Relaxed structures: F-43m CdSe(110) on Pm-3m BaSnO3(110)

1 cell of CdSe(110) on 1 of BaSnO3(110), with [1-10] along [001]; the film is strained by −4.6% and −4.6% in the plane and +4.9% along its normal. The learned potential PET-MAD placed the film on the substrate, for up to three pairs of terminations. DFT then relaxed up to 6 Å on each side of the interface, with the rest of the substrate held and the rest of the film rigid, and the same atoms of each slab alone.

The interface (7 Ba, 11 Cd, 21 O, 11 Se and 7 Sn atoms), relaxed in r2SCAN+rVV10:
57
Lattice="4.1233 0 0 0 5.8312 0 0 0 57.6" pbc="T T F"
O 2.063 4.471 6.734
Ba 0.001 5.684 7.743
O 0.001 2.621 7.887
Sn 2.063 2.974 7.984
O 2.062 1.304 9.182
O 2.058 4.23 9.555
O 4.123 0.017 10.814
Sn 2.061 5.826 10.818
Ba 4.121 2.889 10.864
O 2.062 1.458 12.287
O 2.062 4.373 12.287
Ba 0 0 13.745
O 0 2.916 13.745
Sn 2.062 2.916 13.745
O 2.062 1.458 15.202
O 2.062 4.373 15.202
O 0 0 16.66
Sn 2.062 0 16.66
Ba 0 2.916 16.66
O 2.062 1.458 18.118
O 2.062 4.373 18.118
Ba 0 0 19.576
O 0 2.916 19.576
Sn 2.062 2.916 19.576
O 2.062 1.458 21.034
O 2.062 4.373 21.034
O 0 0.018 22.491
Ba 4.119 2.906 22.475
Sn 2.062 5.827 22.495
O 2.041 4.297 23.836
O 2.084 1.349 24.069
O 0.006 2.803 25.326
Sn 2.055 2.94 25.355
Ba 0.019 5.768 25.488
O 2.236 4.389 26.693
Se 1.643 1.516 27.888
Cd 3.695 3.247 28.074
Cd 1.921 0.312 30.211
Se 3.967 4.56 30.298
Se 1.838 1.617 32.498
Cd 3.895 3.209 32.543
Cd 1.855 0.312 34.784
Se 3.917 4.555 34.783
Se 1.855 1.64 37.05
Cd 3.916 3.228 37.051
Cd 1.855 0.312 39.318
Se 3.917 4.555 39.317
Se 1.855 1.64 41.584
Cd 3.916 3.228 41.585
Cd 1.855 0.312 43.852
Se 3.917 4.555 43.851
Cd 3.921 3.175 46.061
Se 1.859 1.58 46.165
Se 3.92 4.559 48.284
Cd 1.859 0.324 48.521
Cd 3.923 2.745 50.088
Se 1.862 1.449 50.879

The strained slab of F-43m CdSe(110) alone (11 Cd and 11 Se atoms), relaxed in r2SCAN+rVV10:
22
Lattice="4.1233 0 0 0 5.8312 0 0 0 38.4" pbc="T T F"
Se 1.849 1.394 7.639
Cd 3.911 2.689 8.426
Cd 1.847 0.265 9.992
Se 3.908 4.501 10.232
Se 1.847 1.519 12.355
Cd 3.91 3.111 12.458
Cd 1.843 0.25 14.666
Se 3.905 4.493 14.665
Se 1.843 1.578 16.932
Cd 3.904 3.166 16.933
Cd 1.843 0.25 19.2
Se 3.905 4.493 19.199
Se 1.843 1.578 21.466
Cd 3.904 3.166 21.467
Cd 1.843 0.25 23.734
Se 3.905 4.493 23.733
Cd 3.909 3.113 25.943
Se 1.847 1.518 26.046
Se 3.908 4.497 28.166
Cd 1.847 0.262 28.403
Cd 3.911 2.682 29.97
Se 1.85 1.387 30.761
